Relaxed structures from a DFT study of an adlayer of CoCp on Co/Si-terminated CoSi(100)

They can include metastable forms and reference structures, such as a clean host or a free molecule. Learned potentials proposed many of the starting structures, and made any amorphous part.

A slab (C5Co49H5Si48), relaxed in rev-vdW-DF2 with the first 48 atoms held:
107
Lattice="12.4992 0 0 -3.1248 9.3744 0 0 0 25" pbc="T T F"
Co 0 2.219 6
Co 6.25 2.219 6
Co 3.125 5.344 6
Co 9.374 5.344 6
Co 0 8.469 6
Co 6.25 8.469 6
Si 0.983 0 6.055
Si 7.232 0 6.055
Si 4.107 3.125 6.055
Si 10.357 3.125 6.055
Si 0.983 6.25 6.055
Si 7.232 6.25 6.055
Si 4.687 0.58 6.874
Si 10.937 0.58 6.874
Co 2.468 1.562 6.929
Co 8.718 1.562 6.929
Si 1.562 3.704 6.874
Si 7.812 3.704 6.874
Co -0.657 4.687 6.929
Co 5.593 4.687 6.929
Si -1.562 6.829 6.874
Si 4.687 6.829 6.874
Co 2.468 7.812 6.929
Co 8.718 7.812 6.929
Co 4.687 2.468 8.21
Co 10.937 2.468 8.21
Co 1.562 5.593 8.21
Co 7.812 5.593 8.21
Co -1.562 8.718 8.21
Co 4.687 8.718 8.21
Si 0.58 1.562 8.264
Si 6.829 1.562 8.264
Si 3.704 4.687 8.264
Si 9.954 4.687 8.264
Si 0.58 7.812 8.264
Si 6.829 7.812 8.264
Co 5.344 0 9.139
Co 11.594 0 9.139
Si 3.125 0.983 9.084
Si 9.374 0.983 9.084
Co 2.219 3.125 9.139
Co 8.469 3.125 9.139
Si 0 4.107 9.084
Si 6.25 4.107 9.084
Co -0.906 6.25 9.139
Co 5.344 6.25 9.139
Si 3.125 7.232 9.084
Si 9.374 7.232 9.084
Co 0.022 2.218 10.434
Co 6.264 2.216 10.426
Co 3.13 5.337 10.427
Co 9.383 5.349 10.428
Co 0.022 8.462 10.409
Co 6.26 8.467 10.425
Si 4.11 3.125 10.488
Si 10.36 3.136 10.496
Si 0.983 6.242 10.491
Si 7.23 6.256 10.501
Si -2.133 9.362 10.469
Si 4.109 9.372 10.495
Si 4.7 0.567 11.301
Si 10.939 0.574 11.305
Co 2.503 1.531 11.292
Co 8.73 1.544 11.308
Si 1.563 3.689 11.341
Si 7.813 3.705 11.3
Co -0.643 4.671 11.325
Co 5.602 4.662 11.309
Si -1.561 6.819 11.29
Si 4.689 6.816 11.302
Co 2.482 7.781 11.308
Co 8.722 7.815 11.328
Co 4.732 2.489 12.607
Co 10.95 2.458 12.604
Co 1.595 5.619 12.619
Co 7.854 5.625 12.62
Co -1.5 8.719 12.575
Co 4.736 8.731 12.614
Si 0.65 1.477 12.711
Si 6.858 1.553 12.842
Si 3.707 4.651 12.838
Si 9.982 4.686 12.852
Si 0.62 7.803 12.853
Si 6.868 7.806 12.869
Co 8.45 3.089 13.405
Co 5.326 6.194 13.402
Co -0.937 6.255 13.403
Co 2.227 9.323 13.403
Si 3.24 0.934 13.471
Si 9.43 0.958 13.464
Co 2.214 3.037 13.457
Si 6.343 4.075 13.467
Si 3.213 7.188 13.471
Si 9.454 7.223 13.478
Co 8.459 9.366 13.469
Si 0.044 4.181 13.558
Co 0.013 2.276 14.681
H 8.273 9.279 15.995
H 1.567 0.351 16.078
C 11.882 0.876 16.108
C 0.793 1.104 16.206
C 11.219 2.136 16.312
H 10.145 2.305 16.286
C 1.002 2.494 16.465
C -0.285 3.128 16.546
H 1.966 2.98 16.598
H -0.47 4.181 16.747

A slab (C5Co49H5Si48, net moment 0.1 μB), relaxed in rev-vdW-DF2 with the first 48 atoms held:
107
Lattice="12.4992 0 0 -3.1248 9.3744 0 0 0 25" pbc="T T F"
Co 0 2.219 6
Co 6.25 2.219 6
Co 3.125 5.344 6
Co 9.374 5.344 6
Co 0 8.469 6
Co 6.25 8.469 6
Si 0.983 0 6.055
Si 7.232 0 6.055
Si 4.107 3.125 6.055
Si 10.357 3.125 6.055
Si 0.983 6.25 6.055
Si 7.232 6.25 6.055
Si 4.687 0.58 6.874
Si 10.937 0.58 6.874
Co 2.468 1.562 6.929
Co 8.718 1.562 6.929
Si 1.562 3.704 6.874
Si 7.812 3.704 6.874
Co -0.657 4.687 6.929
Co 5.593 4.687 6.929
Si -1.562 6.829 6.874
Si 4.687 6.829 6.874
Co 2.468 7.812 6.929
Co 8.718 7.812 6.929
Co 4.687 2.468 8.21
Co 10.937 2.468 8.21
Co 1.562 5.593 8.21
Co 7.812 5.593 8.21
Co -1.562 8.718 8.21
Co 4.687 8.718 8.21
Si 0.58 1.562 8.264
Si 6.829 1.562 8.264
Si 3.704 4.687 8.264
Si 9.954 4.687 8.264
Si 0.58 7.812 8.264
Si 6.829 7.812 8.264
Co 5.344 0 9.139
Co 11.594 0 9.139
Si 3.125 0.983 9.084
Si 9.374 0.983 9.084
Co 2.219 3.125 9.139
Co 8.469 3.125 9.139
Si 0 4.107 9.084
Si 6.25 4.107 9.084
Co -0.906 6.25 9.139
Co 5.344 6.25 9.139
Si 3.125 7.232 9.084
Si 9.374 7.232 9.084
Co 0.022 2.218 10.434
Co 6.264 2.216 10.426
Co 3.13 5.337 10.427
Co 9.383 5.349 10.428
Co 0.022 8.462 10.409
Co 6.26 8.467 10.425
Si 4.11 3.125 10.488
Si 10.36 3.136 10.495
Si 0.983 6.242 10.491
Si 7.23 6.256 10.501
Si -2.133 9.362 10.47
Si 4.109 9.372 10.495
Si 4.701 0.567 11.301
Si 10.939 0.574 11.305
Co 2.503 1.531 11.292
Co 8.73 1.544 11.308
Si 1.563 3.689 11.341
Si 7.813 3.705 11.3
Co -0.642 4.671 11.325
Co 5.602 4.662 11.309
Si -1.56 6.819 11.29
Si 4.689 6.816 11.302
Co 2.482 7.781 11.308
Co 8.722 7.815 11.328
Co 4.732 2.489 12.607
Co 10.949 2.459 12.604
Co 1.596 5.619 12.619
Co 7.854 5.625 12.62
Co -1.5 8.719 12.575
Co 4.735 8.732 12.614
Si 0.65 1.478 12.711
Si 6.857 1.553 12.842
Si 3.707 4.651 12.838
Si 9.982 4.685 12.853
Si 0.62 7.803 12.853
Si 6.868 7.805 12.869
Co 8.45 3.088 13.404
Co 5.326 6.194 13.402
Co -0.937 6.255 13.403
Co 2.227 9.323 13.403
Si 3.241 0.935 13.471
Si 9.43 0.958 13.463
Co 2.214 3.037 13.457
Si 6.343 4.075 13.468
Si 3.213 7.188 13.471
Si 9.455 7.222 13.477
Co 8.459 9.365 13.471
Si 0.045 4.182 13.558
Co 0.01 2.277 14.679
H 8.298 9.262 15.984
H 1.586 0.373 16.079
C 11.893 0.866 16.1
C 0.8 1.115 16.206
C 11.211 2.116 16.304
H 10.135 2.269 16.273
C 0.988 2.507 16.469
C -0.309 3.122 16.545
H 1.943 3.007 16.609
H -0.51 4.171 16.747

A slab (C5Co49H5Si48), relaxed in rev-vdW-DF2 with the first 48 atoms held:
107
Lattice="12.4992 0 0 -3.1248 9.3744 0 0 0 25" pbc="T T F"
Co 0 2.219 6
Co 6.25 2.219 6
Co 3.125 5.344 6
Co 9.374 5.344 6
Co 0 8.469 6
Co 6.25 8.469 6
Si 0.983 0 6.055
Si 7.232 0 6.055
Si 4.107 3.125 6.055
Si 10.357 3.125 6.055
Si 0.983 6.25 6.055
Si 7.232 6.25 6.055
Si 4.687 0.58 6.874
Si 10.937 0.58 6.874
Co 2.468 1.562 6.929
Co 8.718 1.562 6.929
Si 1.562 3.704 6.874
Si 7.812 3.704 6.874
Co -0.657 4.687 6.929
Co 5.593 4.687 6.929
Si -1.562 6.829 6.874
Si 4.687 6.829 6.874
Co 2.468 7.812 6.929
Co 8.718 7.812 6.929
Co 4.687 2.468 8.21
Co 10.937 2.468 8.21
Co 1.562 5.593 8.21
Co 7.812 5.593 8.21
Co -1.562 8.718 8.21
Co 4.687 8.718 8.21
Si 0.58 1.562 8.264
Si 6.829 1.562 8.264
Si 3.704 4.687 8.264
Si 9.954 4.687 8.264
Si 0.58 7.812 8.264
Si 6.829 7.812 8.264
Co 5.344 0 9.139
Co 11.594 0 9.139
Si 3.125 0.983 9.084
Si 9.374 0.983 9.084
Co 2.219 3.125 9.139
Co 8.469 3.125 9.139
Si 0 4.107 9.084
Si 6.25 4.107 9.084
Co -0.906 6.25 9.139
Co 5.344 6.25 9.139
Si 3.125 7.232 9.084
Si 9.374 7.232 9.084
Co 0.012 2.222 10.426
Co 6.264 2.212 10.422
Co 3.15 5.342 10.421
Co 9.384 5.343 10.424
Co 0.012 8.466 10.431
Co 6.262 8.463 10.424
Si 0.979 0.008 10.477
Si 4.114 3.124 10.489
Si 10.357 3.128 10.499
Si 0.991 6.249 10.492
Si 7.232 6.247 10.495
Si 4.108 9.363 10.502
Si 4.705 0.576 11.308
Si 10.94 0.571 11.301
Co 8.729 1.526 11.315
Co 2.482 1.551 11.293
Si 1.574 3.7 11.3
Si 7.825 3.686 11.3
Co -0.643 4.676 11.322
Co 5.624 4.653 11.308
Si -1.558 6.809 11.324
Si 4.694 6.815 11.307
Co 2.494 7.791 11.317
Co 8.732 7.786 11.311
Co 4.73 2.487 12.607
Co 10.978 2.487 12.612
Co 1.643 5.606 12.593
Co 7.877 5.607 12.612
Co 4.732 8.719 12.628
Co -1.551 8.759 12.582
Si 0.548 7.86 12.739
Si 0.61 1.556 12.842
Si 3.752 4.669 12.837
Si 6.863 7.796 12.845
Si 6.847 1.513 12.853
Si 10.004 4.681 12.856
Co 2.212 3.082 13.412
Co 8.467 3.066 13.398
Co 5.373 6.181 13.394
Co 8.464 9.327 13.404
Si 9.469 0.935 13.472
Si 3.181 0.981 13.469
Si 0.108 4.064 13.459
Si 6.36 4.054 13.461
Co -0.876 6.199 13.48
Si 9.468 7.206 13.473
Co 2.143 9.339 13.463
Si 3.269 7.171 13.553
Co 1.358 7.129 14.688
H -1.049 6.033 15.95
C -0.069 6.499 16.075
H -0.552 8.695 16.07
H 1.326 4.736 16.245
C 0.184 7.905 16.203
C 1.176 5.812 16.292
C 1.574 8.083 16.487
C 2.184 6.783 16.555
H 2.077 9.035 16.64
H 3.231 6.576 16.76

A slab (C5Co49H5Si48), relaxed in rev-vdW-DF2 with the first 48 atoms held:
107
Lattice="12.4992 0 0 -3.1248 9.3744 0 0 0 25" pbc="T T F"
Co 0 2.219 6
Co 6.25 2.219 6
Co 3.125 5.344 6
Co 9.374 5.344 6
Co 0 8.469 6
Co 6.25 8.469 6
Si 0.983 0 6.055
Si 7.232 0 6.055
Si 4.107 3.125 6.055
Si 10.357 3.125 6.055
Si 0.983 6.25 6.055
Si 7.232 6.25 6.055
Si 4.687 0.58 6.874
Si 10.937 0.58 6.874
Co 2.468 1.562 6.929
Co 8.718 1.562 6.929
Si 1.562 3.704 6.874
Si 7.812 3.704 6.874
Co -0.657 4.687 6.929
Co 5.593 4.687 6.929
Si -1.562 6.829 6.874
Si 4.687 6.829 6.874
Co 2.468 7.812 6.929
Co 8.718 7.812 6.929
Co 4.687 2.468 8.21
Co 10.937 2.468 8.21
Co 1.562 5.593 8.21
Co 7.812 5.593 8.21
Co -1.562 8.718 8.21
Co 4.687 8.718 8.21
Si 0.58 1.562 8.264
Si 6.829 1.562 8.264
Si 3.704 4.687 8.264
Si 9.954 4.687 8.264
Si 0.58 7.812 8.264
Si 6.829 7.812 8.264
Co 5.344 0 9.139
Co 11.594 0 9.139
Si 3.125 0.983 9.084
Si 9.374 0.983 9.084
Co 2.219 3.125 9.139
Co 8.469 3.125 9.139
Si 0 4.107 9.084
Si 6.25 4.107 9.084
Co -0.906 6.25 9.139
Co 5.344 6.25 9.139
Si 3.125 7.232 9.084
Si 9.374 7.232 9.084
Co 0.012 2.222 10.426
Co 6.264 2.212 10.422
Co 3.15 5.342 10.421
Co 9.384 5.342 10.424
Co 0.012 8.466 10.431
Co 6.262 8.463 10.424
Si 0.979 0.008 10.477
Si 4.114 3.124 10.489
Si 10.357 3.128 10.499
Si 0.991 6.249 10.492
Si 7.232 6.247 10.495
Si 4.108 9.363 10.502
Si 4.705 0.576 11.308
Si 10.94 0.571 11.301
Co 8.729 1.526 11.315
Co 2.482 1.551 11.293
Si 1.574 3.7 11.3
Si 7.824 3.686 11.3
Co -0.644 4.676 11.322
Co 5.624 4.653 11.308
Si -1.558 6.809 11.324
Si 4.694 6.815 11.307
Co 2.494 7.791 11.317
Co 8.732 7.785 11.311
Co 4.73 2.487 12.607
Co 10.978 2.487 12.612
Co 1.643 5.606 12.593
Co 7.877 5.607 12.612
Co 4.732 8.719 12.628
Co -1.551 8.759 12.582
Si 0.548 7.86 12.739
Si 0.61 1.555 12.843
Si 3.752 4.669 12.837
Si 6.863 7.796 12.845
Si 6.847 1.513 12.853
Si 10.004 4.68 12.856
Co 2.212 3.082 13.412
Co 8.467 3.066 13.398
Co 5.373 6.181 13.394
Co 8.464 9.327 13.403
Si 9.469 0.935 13.472
Si 3.18 0.981 13.469
Si 0.108 4.063 13.458
Si 6.359 4.053 13.461
Co -0.876 6.198 13.48
Si 9.467 7.206 13.472
Co 2.143 9.339 13.463
Si 3.269 7.171 13.554
Co 1.358 7.128 14.687
H -1.053 6.031 15.942
C -0.073 6.497 16.07
H -0.553 8.694 16.068
H 1.321 4.732 16.239
C 0.181 7.902 16.201
C 1.171 5.808 16.288
C 1.57 8.078 16.489
C 2.179 6.778 16.556
H 2.075 9.029 16.645
H 3.226 6.569 16.763

A slab (C5Co49H5Si48), relaxed in rev-vdW-DF2 with the first 48 atoms held:
107
Lattice="12.4992 0 0 -3.1248 9.3744 0 0 0 25" pbc="T T F"
Co 0 2.219 6
Co 6.25 2.219 6
Co 3.125 5.344 6
Co 9.374 5.344 6
Co 0 8.469 6
Co 6.25 8.469 6
Si 0.983 0 6.055
Si 7.232 0 6.055
Si 4.107 3.125 6.055
Si 10.357 3.125 6.055
Si 0.983 6.25 6.055
Si 7.232 6.25 6.055
Si 4.687 0.58 6.874
Si 10.937 0.58 6.874
Co 2.468 1.562 6.929
Co 8.718 1.562 6.929
Si 1.562 3.704 6.874
Si 7.812 3.704 6.874
Co -0.657 4.687 6.929
Co 5.593 4.687 6.929
Si -1.562 6.829 6.874
Si 4.687 6.829 6.874
Co 2.468 7.812 6.929
Co 8.718 7.812 6.929
Co 4.687 2.468 8.21
Co 10.937 2.468 8.21
Co 1.562 5.593 8.21
Co 7.812 5.593 8.21
Co -1.562 8.718 8.21
Co 4.687 8.718 8.21
Si 0.58 1.562 8.264
Si 6.829 1.562 8.264
Si 3.704 4.687 8.264
Si 9.954 4.687 8.264
Si 0.58 7.812 8.264
Si 6.829 7.812 8.264
Co 5.344 0 9.139
Co 11.594 0 9.139
Si 3.125 0.983 9.084
Si 9.374 0.983 9.084
Co 2.219 3.125 9.139
Co 8.469 3.125 9.139
Si 0 4.107 9.084
Si 6.25 4.107 9.084
Co -0.906 6.25 9.139
Co 5.344 6.25 9.139
Si 3.125 7.232 9.084
Si 9.374 7.232 9.084
Co 0.012 2.213 10.424
Co 6.261 2.216 10.431
Co 3.137 5.347 10.426
Co 9.389 5.337 10.422
Co 0.009 8.467 10.424
Co 6.274 8.467 10.421
Si 7.241 -0.001 10.492
Si 4.104 3.133 10.477
Si 10.357 3.113 10.502
Si 7.239 6.249 10.489
Si 0.983 6.252 10.499
Si -2.142 9.371 10.495
Si 4.691 0.559 11.324
Si 10.943 0.565 11.307
Co 2.482 1.536 11.311
Co 8.744 1.542 11.317
Si 1.565 3.696 11.301
Si 7.83 3.701 11.308
Co -0.645 4.651 11.315
Co 5.607 4.676 11.293
Si -1.55 6.811 11.3
Si 4.699 6.825 11.299
Co 2.481 7.801 11.322
Co 8.749 7.778 11.308
Co 4.699 2.509 12.582
Co 10.982 2.469 12.628
Co 1.604 5.612 12.612
Co 7.855 5.611 12.607
Co -1.497 8.732 12.612
Co 4.769 8.731 12.593
Si 6.798 1.61 12.739
Si 0.613 1.546 12.844
Si 3.735 4.68 12.842
Si 6.877 7.794 12.837
Si 9.972 4.638 12.853
Si 0.63 7.805 12.856
Co 2.215 3.077 13.404
Co -0.908 6.191 13.398
Co 5.337 6.206 13.412
Co 8.499 9.306 13.395
Si 3.218 0.956 13.472
Co 8.393 3.089 13.463
Si 0.095 4.06 13.472
Si 6.305 4.105 13.469
Si 3.233 7.188 13.458
Si 9.485 7.178 13.461
Co 2.249 9.323 13.481
Si 9.519 0.921 13.554
Co 7.609 0.878 14.687
H 2.073 9.155 15.94
C 6.177 0.247 16.068
H 5.695 2.443 16.063
C 6.429 1.652 16.198
H 4.448 7.858 16.242
C 4.297 8.934 16.289
C 7.818 1.83 16.488
C 8.428 0.53 16.558
H 8.321 2.782 16.645
H 9.475 0.323 16.767

A slab (C10Co50H10Si48, net moment 0.3 μB), relaxed in rev-vdW-DF2 with the first 48 atoms held:
118
Lattice="12.4992 0 0 -3.1248 9.3744 0 0 0 25" pbc="T T F"
Co 0 2.219 6
Co 6.25 2.219 6
Co 3.125 5.344 6
Co 9.374 5.344 6
Co 0 8.469 6
Co 6.25 8.469 6
Si 0.983 0 6.055
Si 7.232 0 6.055
Si 4.107 3.125 6.055
Si 10.357 3.125 6.055
Si 0.983 6.25 6.055
Si 7.232 6.25 6.055
Si 4.687 0.58 6.874
Si 10.937 0.58 6.874
Co 2.468 1.562 6.929
Co 8.718 1.562 6.929
Si 1.562 3.704 6.874
Si 7.812 3.704 6.874
Co -0.657 4.687 6.929
Co 5.593 4.687 6.929
Si -1.562 6.829 6.874
Si 4.687 6.829 6.874
Co 2.468 7.812 6.929
Co 8.718 7.812 6.929
Co 4.687 2.468 8.21
Co 10.937 2.468 8.21
Co 1.562 5.593 8.21
Co 7.812 5.593 8.21
Co -1.562 8.718 8.21
Co 4.687 8.718 8.21
Si 0.58 1.562 8.264
Si 6.829 1.562 8.264
Si 3.704 4.687 8.264
Si 9.954 4.687 8.264
Si 0.58 7.812 8.264
Si 6.829 7.812 8.264
Co 5.344 0 9.139
Co 11.594 0 9.139
Si 3.125 0.983 9.084
Si 9.374 0.983 9.084
Co 2.219 3.125 9.139
Co 8.469 3.125 9.139
Si 0 4.107 9.084
Si 6.25 4.107 9.084
Co -0.906 6.25 9.139
Co 5.344 6.25 9.139
Si 3.125 7.232 9.084
Si 9.374 7.232 9.084
Co 0.022 2.219 10.421
Co 6.268 2.212 10.407
Co 3.145 5.338 10.433
Co 9.389 5.338 10.431
Co 0.011 8.468 10.426
Co 6.258 8.468 10.427
Si 0.987 0.006 10.496
Si 4.114 3.109 10.469
Si 10.368 3.122 10.495
Si 0.984 6.249 10.507
Si 7.233 6.258 10.47
Si 4.108 9.37 10.493
Si 4.692 0.56 11.289
Si 10.948 0.575 11.296
Co 8.726 1.548 11.318
Co 2.485 1.558 11.326
Si 1.562 3.692 11.315
Si 7.822 3.677 11.321
Co -0.634 4.672 11.321
Co 5.622 4.656 11.287
Si -1.548 6.832 11.308
Si 4.685 6.816 11.334
Co 2.477 7.787 11.326
Co 8.725 7.799 11.291
Co 4.761 2.464 12.575
Co 11.02 2.477 12.603
Co 1.567 5.565 12.626
Co 7.819 5.624 12.575
Co -1.528 8.745 12.615
Co 4.715 8.739 12.618
Si 3.772 4.603 12.704
Si 9.921 4.729 12.736
Si 6.88 1.555 12.848
Si 6.835 7.78 12.836
Si 0.633 1.556 12.87
Si 0.59 7.779 12.864
Si 9.477 0.912 13.434
Co 8.453 9.322 13.401
Co 2.187 9.37 13.398
Si 3.212 0.955 13.47
Co 2.24 3.097 13.465
Co 8.497 3.054 13.494
Si 6.346 4.066 13.456
Co -0.997 6.222 13.466
Co 5.343 6.165 13.453
Si 9.424 7.226 13.461
Si 3.162 7.294 13.546
Si 0.098 4.064 13.567
Co 10.689 4.013 14.71
Co 3.171 5.4 14.685
H 8.183 2.814 15.699
C 9.139 3.31 15.911
H 8.597 5.492 15.918
H 2.04 3.071 16.023
H 4.715 3.439 16.044
C 2.551 4.028 16.136
C 9.334 4.717 16.117
H 10.561 1.579 16.196
C 3.968 4.215 16.196
C 10.375 2.649 16.255
C 1.931 5.31 16.349
H 0.866 5.519 16.331
C 4.226 5.6 16.437
H 5.207 6.059 16.543
C 2.961 6.273 16.55
C 10.675 4.921 16.559
C -1.188 3.636 16.663
H 2.814 7.333 16.745
H -1.38 5.885 16.798
H -0.173 3.446 16.999

A slab (C10Co50H10Si48, net moment 1 μB), relaxed in rev-vdW-DF2 with the first 48 atoms held:
118
Lattice="12.4992 0 0 -3.1248 9.3744 0 0 0 25" pbc="T T F"
Co 0 2.219 6
Co 6.25 2.219 6
Co 3.125 5.344 6
Co 9.374 5.344 6
Co 0 8.469 6
Co 6.25 8.469 6
Si 0.983 0 6.055
Si 7.232 0 6.055
Si 4.107 3.125 6.055
Si 10.357 3.125 6.055
Si 0.983 6.25 6.055
Si 7.232 6.25 6.055
Si 4.687 0.58 6.874
Si 10.937 0.58 6.874
Co 2.468 1.562 6.929
Co 8.718 1.562 6.929
Si 1.562 3.704 6.874
Si 7.812 3.704 6.874
Co -0.657 4.687 6.929
Co 5.593 4.687 6.929
Si -1.562 6.829 6.874
Si 4.687 6.829 6.874
Co 2.468 7.812 6.929
Co 8.718 7.812 6.929
Co 4.687 2.468 8.21
Co 10.937 2.468 8.21
Co 1.562 5.593 8.21
Co 7.812 5.593 8.21
Co -1.562 8.718 8.21
Co 4.687 8.718 8.21
Si 0.58 1.562 8.264
Si 6.829 1.562 8.264
Si 3.704 4.687 8.264
Si 9.954 4.687 8.264
Si 0.58 7.812 8.264
Si 6.829 7.812 8.264
Co 5.344 0 9.139
Co 11.594 0 9.139
Si 3.125 0.983 9.084
Si 9.374 0.983 9.084
Co 2.219 3.125 9.139
Co 8.469 3.125 9.139
Si 0 4.107 9.084
Si 6.25 4.107 9.084
Co -0.906 6.25 9.139
Co 5.344 6.25 9.139
Si 3.125 7.232 9.084
Si 9.374 7.232 9.084
Co 0.024 2.216 10.434
Co 6.274 2.216 10.434
Co 3.127 5.344 10.429
Co 9.377 5.344 10.429
Co 0.019 8.464 10.408
Co 6.269 8.464 10.408
Si 4.112 3.137 10.489
Si 10.362 3.137 10.489
Si 0.981 6.25 10.499
Si 7.231 6.25 10.499
Si -2.133 9.361 10.473
Si 4.117 9.361 10.472
Si 4.695 0.567 11.303
Si 10.945 0.567 11.303
Co 2.497 1.54 11.295
Co 8.746 1.54 11.294
Si 1.559 3.698 11.337
Si 7.808 3.699 11.336
Co -0.649 4.671 11.322
Co 5.6 4.672 11.322
Si -1.565 6.816 11.289
Si 4.684 6.816 11.289
Co 2.469 7.809 11.326
Co 8.719 7.809 11.326
Co 4.695 2.454 12.594
Co 10.945 2.453 12.594
Co 1.589 5.624 12.629
Co 7.839 5.624 12.628
Co -1.501 8.712 12.579
Co 4.748 8.712 12.579
Si 0.643 1.481 12.715
Si 6.892 1.482 12.716
Si 3.706 4.665 12.845
Si 9.956 4.664 12.845
Si 0.626 7.81 12.885
Si 6.875 7.81 12.883
Co -0.949 6.247 13.398
Co 5.3 6.248 13.398
Si 3.2 0.94 13.464
Si 9.447 0.94 13.462
Co 2.2 3.047 13.462
Co 8.45 3.048 13.462
Si 6.284 4.178 13.547
Si 3.196 7.209 13.472
Si 9.446 7.207 13.471
Co 2.222 9.359 13.471
Co 8.47 9.358 13.473
Si 0.035 4.177 13.551
Co -0.008 2.28 14.686
Co 6.241 2.284 14.687
H 2.175 9.204 15.984
H 8.396 9.192 15.952
H 1.64 0.474 16.126
H 7.911 0.516 16.149
C 5.69 0.842 16.105
C 11.922 0.825 16.083
C 0.805 1.165 16.232
C 7.069 1.199 16.246
H 3.829 2.106 16.208
H 10.075 2.11 16.201
C 4.911 2.038 16.279
C 11.156 2.028 16.272
C 0.891 2.566 16.508
C 7.14 2.606 16.502
C -0.444 3.095 16.548
C 5.799 3.119 16.538
H 1.802 3.135 16.682
H 8.044 3.188 16.666
H -0.718 4.129 16.742
H 5.513 4.153 16.718

A slab (C10Co50H10Si48, net moment 1 μB), relaxed in rev-vdW-DF2 with the first 48 atoms held:
118
Lattice="12.4992 0 0 -3.1248 9.3744 0 0 0 25" pbc="T T F"
Co 0 2.219 6
Co 6.25 2.219 6
Co 3.125 5.344 6
Co 9.374 5.344 6
Co 0 8.469 6
Co 6.25 8.469 6
Si 0.983 0 6.055
Si 7.232 0 6.055
Si 4.107 3.125 6.055
Si 10.357 3.125 6.055
Si 0.983 6.25 6.055
Si 7.232 6.25 6.055
Si 4.687 0.58 6.874
Si 10.937 0.58 6.874
Co 2.468 1.562 6.929
Co 8.718 1.562 6.929
Si 1.562 3.704 6.874
Si 7.812 3.704 6.874
Co -0.657 4.687 6.929
Co 5.593 4.687 6.929
Si -1.562 6.829 6.874
Si 4.687 6.829 6.874
Co 2.468 7.812 6.929
Co 8.718 7.812 6.929
Co 4.687 2.468 8.21
Co 10.937 2.468 8.21
Co 1.562 5.593 8.21
Co 7.812 5.593 8.21
Co -1.562 8.718 8.21
Co 4.687 8.718 8.21
Si 0.58 1.562 8.264
Si 6.829 1.562 8.264
Si 3.704 4.687 8.264
Si 9.954 4.687 8.264
Si 0.58 7.812 8.264
Si 6.829 7.812 8.264
Co 5.344 0 9.139
Co 11.594 0 9.139
Si 3.125 0.983 9.084
Si 9.374 0.983 9.084
Co 2.219 3.125 9.139
Co 8.469 3.125 9.139
Si 0 4.107 9.084
Si 6.25 4.107 9.084
Co -0.906 6.25 9.139
Co 5.344 6.25 9.139
Si 3.125 7.232 9.084
Si 9.374 7.232 9.084
Co 0.024 2.216 10.434
Co 6.273 2.216 10.434
Co 3.127 5.344 10.429
Co 9.377 5.344 10.429
Co 0.019 8.464 10.408
Co 6.269 8.464 10.408
Si 4.112 3.137 10.489
Si 10.362 3.137 10.489
Si 0.981 6.25 10.5
Si 7.231 6.25 10.499
Si -2.133 9.361 10.472
Si 4.117 9.361 10.472
Si 4.695 0.567 11.302
Si 10.945 0.566 11.303
Co 2.497 1.54 11.294
Co 8.746 1.539 11.294
Si 1.558 3.698 11.337
Si 7.809 3.698 11.337
Co -0.649 4.67 11.323
Co 5.6 4.671 11.322
Si -1.565 6.815 11.289
Si 4.684 6.816 11.289
Co 2.469 7.808 11.326
Co 8.719 7.808 11.326
Co 4.694 2.454 12.594
Co 10.944 2.452 12.594
Co 1.589 5.623 12.629
Co 7.839 5.623 12.628
Co -1.501 8.712 12.579
Co 4.748 8.711 12.579
Si 0.642 1.481 12.715
Si 6.892 1.481 12.715
Si 3.706 4.664 12.845
Si 9.956 4.663 12.845
Si 0.625 7.809 12.883
Si 6.875 7.809 12.883
Co -0.949 6.247 13.398
Co 5.3 6.247 13.398
Si 3.197 0.94 13.462
Si 9.449 0.937 13.462
Co 2.199 3.048 13.462
Co 8.45 3.046 13.462
Si 6.284 4.177 13.548
Si 3.195 7.209 13.473
Si 9.447 7.205 13.469
Co 2.219 9.36 13.471
Co 8.472 9.355 13.473
Si 0.034 4.176 13.552
Co -0.012 2.277 14.687
Co 6.242 2.281 14.685
H 8.485 9.148 15.945
H 2.082 9.237 15.977
H 7.845 0.435 16.127
H 1.698 0.541 16.139
C 11.968 0.797 16.079
C 5.64 0.857 16.099
C 0.834 1.195 16.236
C 7.035 1.153 16.235
H 10.068 2 16.189
H 3.835 2.202 16.218
C 11.151 1.966 16.265
C 4.914 2.085 16.283
C 0.859 2.599 16.516
C 7.167 2.554 16.497
C -0.498 3.07 16.549
C 5.85 3.125 16.542
H 8.097 3.095 16.66
H 1.744 3.206 16.697
H -0.818 4.091 16.74
H 5.611 4.169 16.731
